Relaxed structures: amorphous SiO2/HfO2 with an oxide layer of 50% Li and 50% Zr

Each slab has the added oxide between SiO2 below and HfO2 above. Learned potentials melted, quenched and relaxed it. DFT then relaxed only its middle, for up to 12 steps.

A slab (Hf24Li4O106Si24Zr4), relaxed in r2SCAN:
162
Lattice="10.5 0 0 0 10.5 0 0 0 29" pbc="T T F"
O 2.996 5.014 5.351
O 5.246 6.572 5.691
O 5.366 3.873 5.751
Si 4.455 5.193 6.053
O 0.257 4.085 6.315
O 7.318 8.254 6.286
Si 1.819 4.564 6.418
O 7.016 1.911 6.49
O 10.146 8.079 6.64
Si 5.887 7.631 6.776
O 3.101 0.407 6.872
O 2.465 3.141 6.939
Si 5.922 2.995 7.011
O 4.772 8.794 7.029
O 1.563 6.036 7.082
Si 8.675 8.676 7.124
O 8.685 10.321 7.172
Si 8.118 1.306 7.524
Si 0.922 7.451 7.521
O 2.119 8.527 7.458
Si 3.167 1.871 7.62
O 9.255 2.443 7.635
Si 3.418 9.474 7.605
O 4.248 5.209 7.711
O 4.739 2.2 7.768
Si 10.026 3.853 7.768
O 6.521 4.073 8.102
O 6.17 6.789 8.149
O 9.201 5.213 8.169
O 8.483 7.932 8.549
Si 5.619 5.339 8.622
O 7.323 1.287 8.939
O 0.644 3.569 8.922
O 0.328 7.123 9.014
O 2.486 1.594 9.075
Si 9.276 6.598 9.068
O 3.622 9.763 9.207
Si 1.347 2.476 9.865
O 0.131 1.42 10.038
O 5.402 5.198 10.203
O 6.121 9.817 10.246
Si 7.183 0.529 10.366
O 8.587 6.046 10.423
Si 4.498 9.746 10.554
O 8.63 0.09 10.964
O 1.715 3.25 11.242
Si 10.164 0.542 11.263
O 4.126 0.657 11.257
O 6.612 1.573 11.526
O 0.737 9.855 11.454
O 4.202 8.54 11.579
Si 4.825 4.74 11.653
O 9.679 7.886 11.675
O 4.518 3.158 11.765
O 3.465 5.569 11.927
Si 9.017 6.45 11.929
Si 5.034 1.676 12.082
Si 0.432 8.566 12.39
O 10.084 5.365 12.491
O 1.579 7.463 12.548
O 10.134 1.512 12.598
Zr 1.491 4.729 12.623
Li 8.202 2.252 12.707
O 5.968 4.939 12.804
O 7.767 6.769 12.892
Zr 3.532 7.547 13.155
O 5.009 1.203 13.631
Si 6.574 6.111 13.767
O 10.423 9.172 13.792
O 1.946 0.838 14.009
Si 0.583 1.679 13.97
O 5.34 7.081 14.129
O 0.969 3.261 14.16
O 2.498 5.399 14.214
O 7.919 10.122 14.311
O 7.479 2.507 14.371
O 3.223 8.844 14.628
Si 9.449 9.95 14.806
Zr 6.453 0.791 14.939
O 10.056 0.97 15.063
O 7.368 5.59 15.107
Hf 3.021 0.224 15.557
Hf 7.31 3.706 15.943
Hf 2.573 4.303 15.872
Li 4.16 7.615 15.876
O 3.445 2.322 15.967
Li 8.648 7.1 15.952
O 9.405 8.931 16.071
O 5.132 10.056 16.139
O 3.669 5.863 16.433
O 6.497 1.86 16.635
O 5.501 4.121 16.593
O 1.47 10.252 16.724
O 0.838 5.004 16.78
O 8.505 3.75 17.537
O 1.514 7.53 17.63
Hf 0.082 9.323 17.692
Hf 4.839 2.369 17.791
Si 0.569 6.199 17.829
O 3.608 0.583 17.877
O 3.301 3.918 17.948
O 9.607 7.022 17.862
O 9.392 0.418 18.003
Zr 4.853 5.531 18.025
O 4.317 7.713 18.04
Hf 5.143 9.614 18.146
Li 9.861 2.265 18.177
O 6.782 6.09 18.572
O 6.993 8.955 18.56
O 6.029 0.832 18.9
O 5.799 3.712 19.047
O 1.119 2.247 19.138
Hf 7.72 4.078 19.349
O 1.124 5.688 19.29
Hf 8.12 7.378 19.338
Hf 2.696 7.665 19.34
Hf 7.949 0.348 19.352
Hf 2.342 0.642 19.444
O 1.343 9.363 19.4
Hf 2.166 3.891 19.537
O 8.653 2.268 19.845
O 3.699 5.797 19.831
O 3.616 2.265 19.922
O 9.089 9.151 19.915
O 3.853 9.354 19.891
O 8.922 5.624 19.98
O 2.536 0.5 21.542
O 7.787 0.5 21.532
O 2.537 3.979 21.541
O 7.788 3.978 21.533
O 2.55 7.489 21.537
O 7.801 7.489 21.528
O 5.065 0.491 21.737
O 10.317 0.491 21.738
O 5.066 3.984 21.737
O 10.317 3.984 21.739
O 5.076 7.488 21.725
O 10.328 7.487 21.729
Hf 3.949 2.238 22.028
Hf 9.201 2.237 22.021
Hf 3.961 5.737 22.019
Hf 9.213 5.735 22.015
Hf 3.961 9.238 22.021
Hf 9.213 9.238 22.013
Hf 1.291 0.488 23.129
Hf 6.544 0.489 23.12
Hf 1.292 3.984 23.128
Hf 6.544 3.984 23.121
Hf 1.299 7.486 23.122
Hf 6.55 7.487 23.113
O 2.587 2.24 23.51
O 5.396 2.239 23.55
O 7.838 2.239 23.501
O 0.154 5.74 23.546
O 2.595 5.736 23.492
O 5.405 5.742 23.541
O 7.845 5.736 23.483
O 0.153 9.234 23.544
O 2.595 9.24 23.493
O 5.406 9.235 23.543
O 7.846 9.241 23.482
O 0.143 2.237 23.551

A slab (Hf24Li4O106Si24Zr4), relaxed in r2SCAN:
162
Lattice="10.5 0 0 0 10.5 0 0 0 29" pbc="T T F"
O 10.183 8.895 5.487
O 0.717 1.18 5.711
O 10.373 3.712 5.836
O 9.416 6.224 5.759
O 7.665 4.291 6.108
O 4.187 0.811 6.205
Si 0.645 10.102 6.183
O 5.076 3.48 6.25
Si 9.2 7.764 6.253
O 7.568 8.087 6.307
O 2.205 9.547 6.338
O 2.51 2.918 6.387
Si 9.216 4.729 6.412
Si 0.905 2.618 6.513
O 4.89 8.663 6.66
Si 3.995 2.358 6.779
O 5.842 6.102 6.818
Si 6.223 4.49 6.856
Si 3.746 9.859 6.879
Si 6.169 7.696 7.116
O 10.27 10.38 7.516
O 9.73 7.758 7.788
O 9.373 4.705 8.042
O 0.59 2.769 8.133
O 4.166 2.169 8.4
O 6.368 3.982 8.384
Si 9.988 9.17 8.53
O 3.679 10.112 8.499
O 6.127 0.39 8.681
O 6.428 7.874 8.74
Si 10.389 3.931 9.055
O 0.977 9.071 9.15
Si 4.596 0.791 9.162
O 8.571 9.499 9.207
O 1.022 4.99 9.492
Si 7.215 10.242 9.688
Si 6.333 4.515 9.905
O 7.125 5.914 10.077
O 9.617 3.525 10.439
Si 6.689 7.587 10.393
O 4.798 4.514 10.45
O 7.798 0.953 10.582
O 2.032 7.101 10.633
Si 1.389 8.592 10.646
O 4.503 0.991 10.731
O 6.465 9.253 10.706
O 7.055 3.457 10.902
Si 1.449 5.616 10.913
Li 8.853 5.975 11.091
O 5.412 7.167 11.354
O 8.156 7.652 11.361
O 2.486 9.5 11.406
O 0.001 8.751 11.463
Si 8.492 3.474 11.647
O 2.465 4.564 11.606
Si 4.032 4.285 11.848
O 0.206 5.798 11.906
Si 7.771 0.869 12.184
Si 4.756 1.304 12.284
Si 9.113 8.608 12.258
O 4.256 2.83 12.53
O 8.652 2.164 12.594
O 8.494 4.769 12.632
O 8.473 10.02 12.714
O 6.28 1.096 12.769
Si 5.002 6.901 12.857
Si 3.03 9.427 12.928
O 4.474 5.361 12.987
O 3.91 0.252 13.166
O 3.81 7.981 13.247
O 9.508 7.885 13.655
Zr 10.234 5.315 13.848
O 6.175 6.984 13.986
O 1.893 9.309 14.06
Li 7.373 5.172 14.25
O 10.164 3.468 14.403
O 1.515 6.028 14.688
O 8.993 6.178 15.266
Si 9.227 7.813 15.281
Zr 2.328 7.864 15.362
O 3.905 6.503 15.723
O 7.863 8.549 15.806
O 4.248 9.034 15.818
O 7.917 1.009 15.926
Zr 9.263 2.496 15.921
O 7.701 3.821 15.865
Hf 2.79 4.707 15.934
Zr 5.654 7.583 15.863
O 0.124 8.345 16.002
Li 5.904 2.661 16.229
O 4.314 3.696 16.303
O 1.134 3.617 16.514
O 10.097 0.944 17.347
Hf 7.585 10.128 17.32
O 6.209 6.218 17.364
O 2.335 8.365 17.382
O 5.623 0.737 17.516
O 6.044 8.749 17.636
O 2.397 0.414 17.681
Hf 7.671 4.819 17.658
O 2.252 5.601 17.68
Hf 0.643 9.577 17.813
Hf 4.111 9.736 17.773
O 9.461 5.965 17.858
O 9.198 3.328 17.959
Hf 0.474 4.558 18.144
O 9.181 9.113 18.112
Li 4.625 4.384 18.256
O 6.45 3.445 18.386
O 3.967 2.877 19.12
Hf 9.649 1.679 19.162
Hf 5.714 1.825 19.201
Hf 2.488 6.96 19.192
O 4.12 8.26 19.19
O 7.723 0.842 19.251
Hf 2.456 1.687 19.255
O 0.831 2.934 19.333
Hf 5.936 7.187 19.262
Hf 9.259 7.378 19.337
O 0.716 8.179 19.297
O 7.613 5.69 19.64
O 0.634 0.338 19.668
O 4.148 0.374 19.687
O 4.229 5.785 19.669
O 0.793 5.69 19.783
O 7.524 8.258 19.758
O 2.423 1.569 21.332
O 5.922 1.567 21.333
O 9.429 1.571 21.334
O 2.422 6.819 21.331
O 5.926 6.815 21.329
O 9.434 6.821 21.332
O 2.42 4.291 21.529
O 5.922 4.289 21.526
O 9.423 4.292 21.526
O 2.424 9.542 21.532
O 5.923 9.539 21.526
O 9.425 9.542 21.531
Hf 0.674 0.157 21.819
Hf 4.173 0.155 21.817
Hf 7.673 0.154 21.818
Hf 0.672 5.408 21.815
Hf 4.17 5.404 21.811
Hf 7.672 5.404 21.813
Hf 2.419 2.819 22.918
Hf 5.92 2.817 22.917
Hf 9.423 2.821 22.918
Hf 2.424 8.068 22.918
Hf 5.923 8.065 22.916
Hf 9.426 8.07 22.92
O 0.673 1.527 23.291
O 4.171 1.522 23.291
O 7.669 1.522 23.289
O 0.669 3.969 23.344
O 4.171 3.963 23.339
O 7.671 3.965 23.34
O 0.673 6.775 23.291
O 4.174 6.77 23.284
O 7.674 6.772 23.285
O 0.675 9.217 23.348
O 4.175 9.212 23.343
O 7.671 9.214 23.343

A slab (Hf24Li4O106Si24Zr4), relaxed in r2SCAN:
162
Lattice="10.5 0 0 0 10.5 0 0 0 28" pbc="T T F"
O 1.71 0.561 5.025
O 2.025 3.406 5.153
O 2.77 6.049 5.415
O 9.518 6.581 5.405
O 8.828 3.955 5.464
O 4.935 7.755 5.528
O 2.35 8.626 5.533
O 10.242 9.147 5.499
Si 1.447 2 5.746
O 10.325 1.927 5.869
Si 1.227 9.735 5.868
O 7.623 1.511 5.974
Si 3.375 7.465 5.983
Si 2.111 4.739 6.129
O 7.717 8.217 6.08
Si 8.882 2.516 6.241
Si 9.522 5.212 6.247
Si 9.323 7.994 6.187
Si 6.15 8.318 6.499
O 0.576 4.932 6.627
O 5.924 9.937 6.592
Si 6.875 0.625 7.14
O 2.175 1.933 7.203
O 3.033 4.495 7.424
O 1.116 10.161 7.458
O 8.635 5.38 7.615
O 3.365 7.484 7.609
O 9.944 7.774 7.693
O 8.842 2.826 7.838
O 5.944 7.46 7.879
O 8.086 10.448 7.985
O 5.98 1.523 8.132
Si 1.67 0.915 8.356
Si 8.258 4.146 8.59
Si 4.543 7.228 8.698
O 6.67 3.954 8.813
O 0.115 1.33 8.946
Si 3.364 4.54 8.988
Si 9.377 0.25 9.132
Si 5.716 2.711 9.168
O 4.167 3.158 9.217
O 4.398 5.756 9.332
Si 9.845 7.951 9.304
O 10.319 9.469 9.512
O 2.663 0.639 9.578
O 4.401 8.319 9.822
O 2.017 4.757 9.854
O 0.383 6.919 9.957
O 8.353 8.059 10.046
O 8.891 4.363 10.055
O 8.45 0.278 10.515
O 6.077 2.169 10.647
Si 1.288 5.871 10.832
Si 7.849 9.297 11.025
O 6.246 9.553 11.077
Si 2.758 0.532 11.218
Si 4.82 8.802 11.29
Si 9.349 4.285 11.625
O 2.419 6.619 11.691
O 3.497 9.666 11.696
O 3.688 1.696 11.788
O 0.227 5.109 11.781
O 1.294 0.491 11.886
Si 5.081 2.501 11.906
O 4.652 4.038 11.87
O 9.577 2.75 12.04
Li 7.91 1.698 12.092
O 4.96 7.666 12.383
O 8.361 8.991 12.526
O 8.215 4.908 12.609
Zr 4.226 5.792 12.663
Li 1.918 8.401 12.689
O 6.027 2.003 13.12
Hf 0.289 1.569 13.214
O 8.857 0.804 13.624
O 1.655 2.821 13.829
O 5.924 5.646 13.781
Si 7.452 5.164 14.023
Si 8.401 9.801 13.963
O 3.197 5.798 14.293
O 1.578 8.385 14.644
O 6.878 9.756 14.636
O 3.981 0.505 14.721
O 0.93 0.631 14.918
Hf 5.671 1.249 14.936
O 8.067 6.436 14.917
O 9.328 9.007 14.999
O 7.565 3.875 15.051
Hf 2.58 1.918 15.323
O 4.519 2.863 15.529
Zr 2.947 7.328 15.478
Zr 6.656 7.743 15.575
O 4.677 8.375 15.795
Zr 0.411 9.486 16.17
O 2.322 3.228 16.849
O 5.96 5.956 16.763
O 5.779 0.644 16.938
O 9.702 0.348 17.019
Hf 7.75 4.436 16.959
O 2.885 5.881 16.988
O 2.626 0.61 17.066
O 9.58 5.249 17.13
Hf 4.171 4.155 17.173
O 2.316 8.487 17.257
Li 0.783 4.327 17.432
O 7.054 8.216 17.449
Hf 4.141 9.818 17.383
O 10.045 8.24 17.642
Li 8.249 9.697 17.692
O 8.228 2.718 17.82
O 6.039 3.652 17.806
Hf 9.655 6.612 18.536
Hf 9.605 1.493 18.607
Hf 6.068 1.76 18.632
Hf 2.237 1.877 18.644
Hf 5.996 6.865 18.6
Hf 2.716 6.993 18.648
O 4.439 8.196 18.639
O 4.06 2.811 18.688
O 0.544 2.917 18.655
O 7.747 5.796 19
O 4.45 0.339 19.105
O 7.741 0.48 19.129
O 4.321 5.645 19.054
O 0.958 5.935 19.07
O 0.877 0.391 19.184
O 9.563 1.616 20.747
O 2.578 6.861 20.748
O 9.568 6.862 20.743
O 2.569 1.612 20.753
O 6.069 1.62 20.758
O 6.084 6.868 20.752
O 2.574 4.333 20.949
O 9.573 4.334 20.945
O 2.576 9.585 20.94
O 6.074 9.589 20.948
O 9.57 9.589 20.937
O 6.073 4.34 20.955
Hf 0.822 0.201 21.226
Hf 4.324 0.204 21.239
Hf 7.822 0.208 21.232
Hf 0.823 5.447 21.23
Hf 4.324 5.452 21.238
Hf 7.826 5.455 21.234
Hf 2.57 2.863 22.341
Hf 6.071 2.869 22.345
Hf 9.569 2.864 22.337
Hf 2.575 8.115 22.331
Hf 6.079 8.117 22.337
Hf 9.574 8.116 22.327
O 0.814 1.567 22.702
O 4.317 1.57 22.715
O 7.822 1.574 22.71
O 0.823 6.819 22.697
O 4.329 6.82 22.707
O 7.834 6.824 22.709
O 0.821 4.01 22.764
O 4.318 4.013 22.769
O 7.823 4.018 22.766
O 0.825 9.261 22.752
O 4.324 9.261 22.761
O 7.827 9.267 22.759

A slab (Hf24Li4O106Si24Zr4), relaxed in r2SCAN:
162
Lattice="10.5 0 0 0 10.5 0 0 0 29" pbc="T T F"
O 8.546 9.016 5.481
O 9.991 1.163 5.678
O 8.214 6.169 5.71
O 1.482 3.083 6.106
O 9.409 3.753 6.123
Si 7.879 7.685 6.244
Si 9.007 10.452 6.232
O 6.736 4.058 6.306
O 7.59 0.715 6.449
O 2.165 5.665 6.39
O 6.249 7.796 6.399
Si 10.462 2.546 6.467
Si 8.198 4.75 6.553
O 4.088 3.887 6.727
O 3.49 7.952 6.693
Si 2.477 4.132 6.874
O 5.176 10.099 6.915
Si 4.969 8.501 7.138
Si 2.273 7.023 7.288
O 0.841 7.789 7.337
Si 5.566 3.624 7.355
Si 6.334 0.602 7.468
O 9.816 9.944 7.557
O 5.664 2.043 7.668
O 8.616 7.689 7.682
O 10.492 2.224 8.05
Si 10.016 8.405 8.058
O 8.33 4.993 8.17
O 2.137 4.033 8.459
O 4.992 8.235 8.726
O 6.987 0.029 8.832
O 5.89 4.426 8.754
O 2.608 6.528 8.813
Si 7.31 4.896 9.434
Si 0.231 1.668 9.541
Si 2.356 5.132 9.606
O 10.29 8.363 9.636
O 1.752 1.072 9.655
O 9.799 0.491 10.135
Si 4.673 8.798 10.225
O 7.088 6.282 10.265
O 0.041 3.017 10.423
O 3.236 9.514 10.389
Si 7.13 10.411 10.43
O 7.771 3.818 10.516
O 1.044 5.363 10.524
O 3.516 4.65 10.629
Si 2.168 0.128 10.911
Si 9.903 9.397 10.888
O 5.694 9.841 10.866
O 7.192 1.372 11.021
O 8.238 9.406 11.005
O 4.877 7.494 11.164
Li 1.188 7.441 11.286
Si 0.264 4.225 11.451
O 0.959 9.718 11.469
Si 6.191 6.649 11.564
Si 7.589 2.742 11.695
O 2.572 1.187 12.102
O 9.661 5.169 12.145
O 9.927 8.071 12.137
Si 3.784 5.148 12.155
O 5.446 5.342 12.193
O 9.013 2.663 12.481
O 2.7 6.288 12.544
O 1.287 3.603 12.61
O 6.52 3.012 12.846
O 7.106 7.194 12.798
Si 1.735 2.099 13.161
Zr 9.141 6.75 13.264
O 3.737 4.199 13.498
O 0.34 1.296 13.55
Si 9.375 1.923 13.856
Zr 5.699 4.174 14.246
O 8.324 0.785 14.271
Zr 2.069 5.82 14.474
O 2.424 2.221 14.588
O 7.688 5.163 14.619
O 0.031 5.779 14.639
O 5.901 9.431 14.585
O 4.971 6.215 14.779
Hf 6.497 7.63 14.913
O 2.079 7.735 14.864
O 5.242 1.913 15.11
O 8.557 7.738 15.119
O 9.565 2.897 15.168
Hf 6.731 0.556 15.388
Li 0.634 1.111 15.548
O 0.346 9.712 15.476
Hf 9.176 4.708 15.809
Si 1.746 8.967 15.857
O 3.034 9.973 15.855
Zr 3.433 1.36 16.108
O 5.7 4.177 16.266
O 2.661 5.158 16.264
Hf 9.312 9.017 16.745
Hf 4.571 5.811 16.814
O 7.457 9.694 16.777
O 6.019 7.306 16.851
O 1.621 1.634 17.056
O 7.156 1.719 17.133
O 1.403 8.437 17.356
O 7.997 4.609 17.456
O 4.43 1.592 17.878
Hf 5.716 3.083 17.93
O 0.117 4.956 17.915
O 9.728 0.196 18.088
O 3.512 6.69 18.185
O 8.794 7.887 18.206
O 4.206 4.347 18.312
Hf 2.151 5.001 18.63
Hf 6.594 8.275 18.563
O 4.605 9.036 18.684
Hf 8.11 1.177 18.829
Hf 0.878 1.387 18.799
Hf 2.754 8.374 18.941
O 9.63 2.596 19.042
Hf 9.041 4.484 19.068
Li 4.762 0.349 19.299
O 7.05 3.007 19.442
O 1.693 3.161 19.443
O 6.762 6.618 19.508
O 1.499 6.683 19.544
O 1.69 10.151 19.468
O 6.928 10.176 19.46
Li 9.703 8.187 19.769
O 3.01 1.337 21.088
O 8.263 1.339 21.097
O 3.009 4.841 21.09
O 8.259 4.842 21.097
O 3.011 8.339 21.088
O 8.262 8.338 21.096
O 0.483 1.344 21.288
O 5.735 1.346 21.288
O 0.481 4.843 21.285
O 5.734 4.845 21.288
O 0.484 8.343 21.287
O 5.735 8.345 21.29
Hf 1.597 3.095 21.573
Hf 6.849 3.095 21.58
Hf 1.598 6.593 21.573
Hf 6.85 6.594 21.582
Hf 1.599 10.093 21.573
Hf 6.851 10.095 21.581
Hf 4.262 1.343 22.674
Hf 9.515 1.343 22.68
Hf 4.262 4.843 22.674
Hf 9.515 4.843 22.679
Hf 4.262 8.344 22.675
Hf 9.514 8.343 22.679
O 2.967 3.092 23.044
O 2.969 6.595 23.045
O 2.969 10.091 23.046
O 0.16 3.095 23.101
O 5.408 3.094 23.101
O 8.219 3.095 23.053
O 0.162 6.593 23.1
O 5.409 6.593 23.102
O 8.22 6.595 23.055
O 0.161 10.095 23.1
O 5.409 10.096 23.101
O 8.221 10.091 23.054

A slab (Hf24Li4O106Si24Zr4), relaxed in r2SCAN:
162
Lattice="10.5 0 0 0 10.5 0 0 0 28" pbc="T T F"
O 1.194 2.421 5.043
O 9.444 0.815 5.402
O 1.853 4.984 5.425
O 3.773 2.955 5.468
O 1.628 7.661 5.52
O 3.962 6.274 5.746
O 5.391 8.342 5.676
O 7.312 9.922 5.701
O 5.031 0.62 5.816
Si 2.246 3.444 5.76
O 1.341 10.381 5.821
Si 0.433 1.247 5.864
O 9.752 8.802 5.991
Si 2.404 6.354 6.115
O 6.418 5.698 6.247
Si 0.856 8.887 6.259
Si 5.823 9.786 6.29
Si 8.786 10.09 6.254
Si 4.861 2.137 6.375
O 6.269 3.005 6.387
Si 5.295 6.881 6.39
Si 6.443 4.4 7.239
O 0.125 1.775 7.368
O 2.088 3.343 7.359
O 2.34 6.485 7.744
O 4.353 1.982 7.926
O 1.108 8.76 7.856
O 5.719 9.681 7.919
O 8.699 10.322 7.869
O 5.27 7.155 7.992
O 5.158 4.375 8.235
Si 0.986 2.712 8.348
O 7.704 4.504 8.27
Si 1.553 7.498 8.758
Si 5.941 8.342 8.847
O 0.121 3.906 8.995
O 7.561 8.296 9.017
Si 4.668 3.039 9.052
O 0.342 6.649 9.332
Si 8.361 9.689 9.327
O 1.265 1.62 9.506
O 5.983 2.485 9.744
O 2.603 8.108 9.826
Si 7.938 4.412 9.909
O 3.375 2.862 9.999
Si 0.197 5.188 9.999
O 7.495 0.325 10.139
O 8.39 2.851 10.319
O 5.46 8.515 10.385
O 9.531 9.313 10.36
O 9.154 5.308 10.465
Si 2.452 1.639 10.623
Si 7.142 1.814 10.599
O 2.998 0.117 10.752
O 6.735 4.976 10.872
Li 10.235 1.937 11.027
O 1.22 4.962 11.18
Si 2.585 9.062 11.163
O 1.096 8.814 11.708
O 1.661 2.185 11.913
Si 10.113 9.459 11.902
Si 5.29 8.368 12.006
O 6.672 1.991 12.118
O 3.68 8.422 12.185
O 10.139 0.518 12.275
O 4.146 3.358 12.262
Si 6.721 5.504 12.444
Li 9.868 6.661 12.531
O 5.903 6.927 12.49
Zr 2.354 4.182 12.732
Si 5.486 2.835 12.925
O 5.882 9.638 12.892
O 9.413 8.502 13.025
O 8.208 5.736 13.069
O 6.214 4.247 13.365
O 2.264 10.373 13.466
O 3.126 5.685 13.665
Zr 0.978 1.32 13.841
O 5.074 1.622 13.924
O 0.411 5.535 13.903
O 9.645 2.792 14.129
Si 5.738 0.161 14.191
O 1.847 3.119 14.305
Zr 9.161 4.746 14.55
Hf 1.952 6.431 15.021
O 9.802 0.062 15.05
O 7.088 0.533 15.07
O 1.012 8.241 15.064
Hf 9.32 8.618 15.167
Hf 2.68 9.521 15.202
O 7.276 8.216 15.266
O 4.83 9.924 15.335
O 3.634 7.647 15.423
Zr 8.738 1.75 15.639
O 1.84 0.851 15.681
O 7.855 3.691 15.853
O 9.362 6.297 15.958
O 5.52 5.552 16.095
Hf 5.602 7.519 16.076
Li 1.984 3.483 16.167
O 1.842 5.394 16.714
O 5.313 1.831 16.895
O 10.403 2.311 16.866
Hf 6.332 0.233 17.182
O 9.17 8.594 17.287
O 2.338 9.513 17.265
Hf 6.674 4.621 17.417
O 8.071 1.218 17.607
O 5.367 8.829 17.649
Hf 1.624 0.986 17.664
O 2.693 2.722 17.729
O 7.056 6.562 17.908
Hf 9.058 6.723 17.857
O 8.554 4.38 18.306
Hf 4.371 2.175 18.618
Hf 9.563 2.705 18.637
Hf 1.828 5.747 18.655
Hf 3.677 9.114 18.705
O 3.116 7.237 18.843
Li 9.467 9.775 18.754
O 5.557 3.854 18.935
O 0.355 6.989 18.902
O 3.073 0.558 19.045
O 0.166 0.718 19.025
O 5.67 0.495 19.073
O 0.615 3.989 19.118
O 4.345 2.224 20.724
O 9.595 2.225 20.722
O 4.343 5.727 20.723
O 9.593 5.727 20.721
O 4.343 9.225 20.721
O 9.594 9.227 20.721
O 1.623 2.218 20.918
O 6.872 2.22 20.919
O 1.622 5.717 20.918
O 6.873 5.717 20.92
O 1.622 9.218 20.918
O 6.872 9.218 20.918
Hf 0.509 0.468 21.207
Hf 5.759 0.468 21.206
Hf 0.51 3.968 21.206
Hf 5.76 3.97 21.208
Hf 0.51 7.468 21.204
Hf 5.76 7.468 21.206
Hf 3.095 2.217 22.308
Hf 8.346 2.219 22.308
Hf 3.095 5.718 22.307
Hf 8.346 5.718 22.306
Hf 3.095 9.217 22.306
Hf 8.345 9.218 22.307
O 1.95 0.467 22.732
O 4.391 0.47 22.678
O 7.2 0.468 22.731
O 9.641 0.473 22.68
O 1.949 3.967 22.733
O 4.39 3.972 22.679
O 7.2 3.968 22.735
O 9.641 3.973 22.677
O 1.95 7.467 22.73
O 4.39 7.473 22.68
O 7.201 7.468 22.732
O 9.641 7.473 22.677

A slab (Hf24Li4O106Si24Zr4), relaxed in r2SCAN:
162
Lattice="10.5 0 0 0 10.5 0 0 0 28" pbc="T T F"
O 4.05 3.231 5.07
O 6.595 4.036 5.142
O 1.349 4.02 5.322
O 7.47 6.649 5.333
O 6.12 1.372 5.479
O 5.039 7.69 5.488
O 3.249 5.728 5.552
Si 5.555 2.891 5.654
O 9.084 4.483 5.741
O 6.96 9.418 5.689
Si 2.902 4.169 5.802
Si 7.578 5.099 5.906
Si 6.583 7.89 5.969
O 8.576 0.774 6.161
Si 0.034 3.964 6.306
Si 3.808 7.034 6.316
Si 7.029 0.372 6.415
O 2.605 8.134 6.426
O 0.008 2.388 6.694
O 0.534 10.145 6.658
Si 9.966 0.881 6.971
O 5.448 2.96 7.261
Si 1.488 8.949 7.312
O 2.979 3.756 7.393
O 6.995 5.216 7.442
O 0.316 5.029 7.498
O 6.71 7.757 7.593
O 4.504 6.445 7.69
O 0.514 7.755 7.868
O 6.599 0.377 8.04
Si 4.164 3.02 8.218
Si 6.077 6.374 8.16
O 2.411 9.719 8.398
O 9.461 0.794 8.501
Si 0.559 6.25 8.509
O 3.743 1.508 8.626
Si 2.624 0.556 9.292
O 1.304 1.53 9.431
O 1.875 5.973 9.383
O 9.752 6.23 9.49
Si 6.816 10.433 9.588
O 4.387 3.789 9.654
O 6.414 6.269 9.705
Si 10.307 1.094 9.855
O 8.127 9.593 10.048
O 7.478 3.806 10.161
O 5.571 9.575 10.178
O 6.847 1.336 10.436
O 9.432 2.133 10.746
O 0.019 10.23 10.698
O 2.974 10.443 10.737
Si 6.962 5.216 10.8
Si 7.854 2.482 11.005
Si 1.944 6.217 10.993
Si 9.636 6.372 11.092
O 1.929 7.836 11.144
Si 4.304 4.176 11.264
Si 9.215 9.447 11.258
O 3.131 5.293 11.528
O 9.58 7.91 11.533
O 8.28 5.693 11.62
O 5.672 4.938 11.688
O 0.523 5.742 11.706
Si 2.644 9.181 11.727
Si 5.53 9.073 11.752
Li 5.364 1.393 11.963
O 6.586 7.889 12.1
O 4.067 8.537 12.127
O 4.195 2.914 12.259
O 7.501 2.597 12.575
O 8.763 9.998 12.696
O 5.945 10.261 12.755
O 1.891 9.825 12.974
Zr 7.556 8.667 13.627
Si 7.267 3.138 14.13
O 2.258 3.827 14.208
O 5.945 4.062 14.214
O 8.712 3.955 14.409
O 8.638 7.126 14.353
O 3.795 1.132 14.531
Zr 4.107 3.099 14.492
Li 5.549 0.198 14.59
Li 0.295 7.391 14.642
Zr 0.378 3.562 14.731
Zr 2.033 0.083 14.809
O 6.901 1.883 15.116
O 0.823 1.637 15.239
O 6.384 8.968 15.17
O 0.267 5.473 15.298
O 1.132 8.885 15.399
Hf 8.672 5.755 15.732
O 4.721 3.129 16.556
O 10.251 3.513 16.816
O 7.689 4.193 16.9
O 2.409 0.118 16.964
O 5.156 0.172 16.983
O 7.416 7.023 16.986
O 10.002 7.003 16.973
O 7.657 0.108 17.125
O 2.17 3.635 17.109
O 10.412 0.079 17.238
Hf 6.266 1.85 17.154
O 2.18 7.018 17.183
Hf 6.432 8.985 17.16
Hf 0.982 5.346 17.416
Hf 0.961 8.798 17.41
Hf 0.936 1.836 17.458
Li 6.408 5.404 17.667
O 4.747 8.575 18.248
O 4.675 5.39 18.294
Hf 3.707 3.589 18.44
Hf 3.722 0.115 18.516
Hf 8.959 0.105 18.629
Hf 8.765 3.687 18.556
Hf 8.732 7.084 18.643
Hf 3.561 6.991 18.652
O 4.815 1.892 18.769
O 9.994 1.952 18.848
O 10.04 5.308 18.788
O 9.986 8.757 18.845
O 7.463 2.017 18.882
O 2.292 1.772 18.998
O 7.473 8.827 19.016
O 2.3 8.926 19.03
O 2.242 5.303 19.091
O 7.54 5.381 19.161
O 3.416 0.112 20.716
O 8.664 0.113 20.71
O 3.413 3.609 20.717
O 8.662 3.61 20.712
O 3.411 7.107 20.711
O 8.66 7.108 20.705
O 0.886 0.112 20.91
O 6.133 0.108 20.907
O 0.883 3.61 20.911
O 6.132 3.607 20.91
O 0.879 7.11 20.9
O 6.13 7.109 20.899
Hf 1.999 1.861 21.201
Hf 7.248 1.858 21.194
Hf 1.996 5.361 21.195
Hf 7.247 5.359 21.189
Hf 1.997 8.859 21.192
Hf 7.247 8.858 21.187
Hf 4.661 0.106 22.301
Hf 9.91 0.108 22.298
Hf 4.66 3.608 22.302
Hf 9.908 3.609 22.3
Hf 4.66 7.106 22.295
Hf 9.908 7.109 22.292
O 0.553 1.86 22.724
O 3.362 1.862 22.681
O 5.805 1.856 22.721
O 8.611 1.861 22.672
O 0.552 5.362 22.718
O 3.361 5.362 22.672
O 5.805 5.36 22.716
O 8.609 5.364 22.668
O 0.554 8.856 22.717
O 3.363 8.857 22.667
O 5.806 8.855 22.717
O 8.612 8.86 22.662
